Relaxed crystal structures

BeSiO3 (Aem2), relaxed in PBEsol:
{"group": "Aem2", "cell": {"a": 5.242, "b": 8.714, "c": 4.629}, "sites": [["Be", "4a", 0, 0, 0.17], ["Si", "4c", 0.3223, 0.25, 0.4805], ["O", "4c", 0.401, 0.25, 0.8207], ["O", "8d", 0.1554, 0.0961, 0.4198]]}
